Relaxed structures from a DFT study of CCHCO adsorbed on Ru(0001)

They can include metastable forms and reference structures, such as a clean host or a free molecule. Learned potentials proposed many of the starting structures, and made any amorphous part.

A slab (C3HORu64), relaxed in rev-vdW-DF2 with the first 32 atoms held:
69
Lattice="10.8425 0 0 -5.4212 9.3898 0 0 0 22.5" pbc="T T F"
Ru 0 1.565 6
Ru 2.711 1.565 6
Ru 5.421 1.565 6
Ru 8.132 1.565 6
Ru -1.355 3.912 6
Ru 1.355 3.912 6
Ru 4.066 3.912 6
Ru 6.777 3.912 6
Ru -2.711 6.26 6
Ru 0 6.26 6
Ru 2.711 6.26 6
Ru 5.421 6.26 6
Ru -4.066 8.607 6
Ru -1.355 8.607 6
Ru 1.355 8.607 6
Ru 4.066 8.607 6
Ru 1.355 0.783 8.138
Ru 4.066 0.783 8.138
Ru 6.777 0.783 8.138
Ru 9.487 0.783 8.138
Ru 0 3.13 8.138
Ru 2.711 3.13 8.138
Ru 5.421 3.13 8.138
Ru 8.132 3.13 8.138
Ru -1.355 5.477 8.138
Ru 1.355 5.477 8.138
Ru 4.066 5.477 8.138
Ru 6.777 5.477 8.138
Ru -2.711 7.825 8.138
Ru 0 7.825 8.138
Ru 2.711 7.825 8.138
Ru 5.421 7.825 8.138
Ru 5.428 6.237 10.238
Ru -1.348 8.605 10.25
Ru 4.049 8.611 10.248
Ru 5.43 1.548 10.278
Ru 0.012 1.563 10.274
Ru 2.712 1.56 10.283
Ru 8.141 1.559 10.268
Ru -1.349 3.906 10.27
Ru 1.361 3.909 10.268
Ru 4.071 3.919 10.284
Ru 6.766 3.899 10.267
Ru 2.731 6.247 10.279
Ru -2.708 6.26 10.282
Ru 0.009 6.258 10.269
Ru -4.049 8.612 10.261
Ru 1.352 8.603 10.271
Ru 4.093 0.793 12.326
Ru 6.797 0.774 12.332
Ru 9.463 0.789 12.321
Ru 0.001 3.141 12.328
Ru 5.417 3.072 12.331
Ru 8.125 3.128 12.33
Ru 2.722 3.158 12.34
Ru -1.357 5.473 12.335
Ru 1.387 5.478 12.338
Ru -0.02 7.808 12.329
Ru 2.671 7.844 12.325
Ru 5.386 7.868 12.312
Ru 1.377 0.798 12.399
Ru 4.028 5.448 12.447
Ru 6.868 5.412 12.393
Ru -2.698 7.79 12.41
C 5.509 6.233 13.601
C -3.996 8.258 13.978
O 1.546 0.099 14.394
C 5.763 7.387 14.423
H 5.099 7.714 15.232

A slab (C3HORu64), relaxed in rev-vdW-DF2 with the first 32 atoms held:
69
Lattice="10.8425 0 0 -5.4212 9.3898 0 0 0 22.5" pbc="T T F"
Ru 0 1.565 6
Ru 2.711 1.565 6
Ru 5.421 1.565 6
Ru 8.132 1.565 6
Ru -1.355 3.912 6
Ru 1.355 3.912 6
Ru 4.066 3.912 6
Ru 6.777 3.912 6
Ru -2.711 6.26 6
Ru 0 6.26 6
Ru 2.711 6.26 6
Ru 5.421 6.26 6
Ru -4.066 8.607 6
Ru -1.355 8.607 6
Ru 1.355 8.607 6
Ru 4.066 8.607 6
Ru 1.355 0.783 8.138
Ru 4.066 0.783 8.138
Ru 6.777 0.783 8.138
Ru 9.487 0.783 8.138
Ru 0 3.13 8.138
Ru 2.711 3.13 8.138
Ru 5.421 3.13 8.138
Ru 8.132 3.13 8.138
Ru -1.355 5.477 8.138
Ru 1.355 5.477 8.138
Ru 4.066 5.477 8.138
Ru 6.777 5.477 8.138
Ru -2.711 7.825 8.138
Ru 0 7.825 8.138
Ru 2.711 7.825 8.138
Ru 5.421 7.825 8.138
Ru 5.423 6.248 10.238
Ru -1.342 8.604 10.23
Ru 5.424 1.549 10.276
Ru 0.004 1.562 10.271
Ru 2.719 1.553 10.272
Ru 8.142 1.558 10.268
Ru -1.354 3.909 10.267
Ru 1.359 3.908 10.266
Ru 4.068 3.919 10.276
Ru 6.768 3.901 10.276
Ru 2.726 6.248 10.272
Ru -2.713 6.275 10.294
Ru 0.003 6.26 10.266
Ru -4.047 8.601 10.292
Ru 1.352 8.605 10.271
Ru 4.061 8.603 10.267
Ru 1.356 0.829 12.333
Ru 4.064 0.772 12.324
Ru 6.79 0.78 12.329
Ru 9.479 0.779 12.329
Ru 0.001 3.133 12.327
Ru 2.711 3.135 12.338
Ru 5.412 3.07 12.328
Ru 8.126 3.119 12.335
Ru -1.363 5.468 12.335
Ru 1.382 5.474 12.334
Ru -0.008 7.805 12.325
Ru 2.666 7.842 12.326
Ru 3.99 5.436 12.43
Ru 6.87 5.399 12.385
Ru 5.415 7.896 12.36
Ru -2.721 7.808 12.465
C 5.45 6.183 13.552
C -3.672 7.749 14.33
C 5.815 7.212 14.466
O -3.007 8.373 15.14
H 5.211 7.507 15.332

A slab (C3HORu64), relaxed in rev-vdW-DF2 with the first 32 atoms held:
69
Lattice="10.8425 0 0 -5.4212 9.3898 0 0 0 22.5" pbc="T T F"
Ru 0 1.565 6
Ru 2.711 1.565 6
Ru 5.421 1.565 6
Ru 8.132 1.565 6
Ru -1.355 3.912 6
Ru 1.355 3.912 6
Ru 4.066 3.912 6
Ru 6.777 3.912 6
Ru -2.711 6.26 6
Ru 0 6.26 6
Ru 2.711 6.26 6
Ru 5.421 6.26 6
Ru -4.066 8.607 6
Ru -1.355 8.607 6
Ru 1.355 8.607 6
Ru 4.066 8.607 6
Ru 1.355 0.783 8.138
Ru 4.066 0.783 8.138
Ru 6.777 0.783 8.138
Ru 9.487 0.783 8.138
Ru 0 3.13 8.138
Ru 2.711 3.13 8.138
Ru 5.421 3.13 8.138
Ru 8.132 3.13 8.138
Ru -1.355 5.477 8.138
Ru 1.355 5.477 8.138
Ru 4.066 5.477 8.138
Ru 6.777 5.477 8.138
Ru -2.711 7.825 8.138
Ru 0 7.825 8.138
Ru 2.711 7.825 8.138
Ru 5.421 7.825 8.138
Ru 8.136 1.534 10.247
Ru 4.07 3.916 10.234
Ru 5.404 6.247 10.23
Ru 0.005 1.559 10.27
Ru 2.724 1.559 10.275
Ru 5.434 1.572 10.283
Ru -1.327 3.921 10.26
Ru 1.363 3.908 10.274
Ru 6.768 3.914 10.254
Ru -2.702 6.248 10.285
Ru 0.004 6.256 10.252
Ru 2.716 6.259 10.28
Ru -4.061 8.597 10.269
Ru -1.335 8.599 10.271
Ru 1.359 8.592 10.28
Ru 4.078 8.603 10.273
Ru 1.352 0.775 12.33
Ru 4.041 0.774 12.333
Ru 9.518 0.757 12.322
Ru 0.058 3.109 12.332
Ru 2.743 3.128 12.325
Ru 8.196 3.08 12.326
Ru 1.348 5.46 12.329
Ru 4.076 5.462 12.327
Ru -0.017 7.779 12.336
Ru 2.735 7.805 12.331
Ru 5.437 7.798 12.33
Ru -2.696 7.86 12.332
Ru 6.769 0.753 12.383
Ru 5.439 3.117 12.415
Ru 6.787 5.54 12.405
Ru -1.381 5.471 12.465
C 8 4.662 13.706
C 6.683 2.6 14.012
O 6.595 1.368 14.418
C 7.774 3.471 14.462
H 8.44 3.122 15.261
